Relaxed structures: In0.1875Ga0.8125As/AlAs0.0625P0.9375 on GaAs(001)

Each layer is strained to the substrate's lattice, and an alloy is one quasirandom cell.

A superlattice of the two layers (Al24As26Ga20In4P22), relaxed in r2SCAN:
96
Lattice="7.9917 0 0 0 7.9917 0 0 0 33.3105" pbc="T T T"
In 0.001 0 0.746
Ga 3.997 0 0.702
Ga 4.007 3.996 0.718
Ga 7.982 3.996 0.755
As 2.117 0 2.232
As 5.877 0 2.234
As 2.025 3.996 2.154
As 5.968 3.996 2.173
Ga 2.057 2.015 3.605
Ga 5.936 2.011 3.613
Ga 2.057 5.977 3.605
Ga 5.936 5.981 3.613
As 0.002 1.998 4.91
As 0.002 5.994 4.91
As 3.995 2.009 5.123
As 3.995 5.983 5.123
In 0.001 0 6.544
In 0.001 3.996 6.544
Ga 3.995 0 6.559
Ga 3.996 3.996 6.553
As 2.089 0 8.085
As 5.903 0 8.085
As 2.103 3.996 8.065
As 5.89 3.996 8.065
Ga 2.053 2.01 9.485
Ga 5.939 2.011 9.487
Ga 2.053 5.982 9.485
Ga 5.939 5.981 9.487
As 0.001 2.082 10.816
As 0.001 5.909 10.816
As 3.994 1.994 10.979
As 3.994 5.997 10.979
Ga 0.005 3.996 12.329
In 0.001 0 12.353
Ga 3.995 0 12.404
Ga 3.992 3.996 12.389
As 1.986 3.996 13.798
As 6.007 3.996 13.776
As 2.077 0 13.894
As 5.915 0 13.89
Ga 5.985 2.031 15.243
Ga 5.985 5.961 15.243
Ga 2.007 2.019 15.262
Ga 2.007 5.973 15.262
As 4.006 2.03 16.685
As 7.983 2.012 16.662
As 4.006 5.962 16.685
As 7.983 5.98 16.662
Al 4.041 0 18.055
Al 7.945 0 18.054
Al 4 3.996 18.13
Al 7.988 3.996 18.102
As 1.996 0 19.416
P 5.995 0 19.426
P 1.99 3.996 19.436
P 6.002 3.996 19.44
Al 1.995 2.035 20.789
Al 5.997 1.998 20.759
Al 1.995 5.956 20.789
Al 5.997 5.993 20.759
P 4.002 2.004 22.089
P 7.985 2.003 22.094
P 4.002 5.988 22.089
P 7.985 5.989 22.094
Al 0 0 23.406
Al 3.995 0 23.404
Al 4.001 3.996 23.413
Al 7.986 3.996 23.415
P 1.997 0 24.724
P 5.994 0 24.722
P 1.998 3.996 24.73
P 5.993 3.996 24.728
Al 1.996 1.994 26.049
Al 5.995 2.001 26.039
Al 1.996 5.998 26.049
Al 5.995 5.991 26.039
P 4.002 1.995 27.356
P 7.984 2.002 27.365
P 4.002 5.997 27.356
P 7.984 5.99 27.365
Al 4.036 0 28.678
Al 7.95 0 28.677
Al 3.999 3.996 28.668
Al 7.988 3.996 28.695
As 1.995 0 30.045
P 5.995 0 30.044
P 2.015 3.996 29.994
P 5.976 3.996 29.997
Al 5.982 2.022 31.343
Al 5.982 5.97 31.343
Al 2.01 2.062 31.378
Al 2.01 5.93 31.378
P 7.983 2.105 32.638
P 7.983 5.886 32.638
P 4.005 2.009 32.691
P 4.005 5.983 32.691
